Relaxed crystal structures

AlBO3 (R-3c), relaxed in r2SCAN:
{"group": "R-3c", "cell": {"a": 4.589, "c": 11.604}, "sites": [["Al", "6a", 0, 0, 0.25], ["B", "6b", 0, 0, 0], ["O", "18e", 0.6141, 0, 0.25]]}
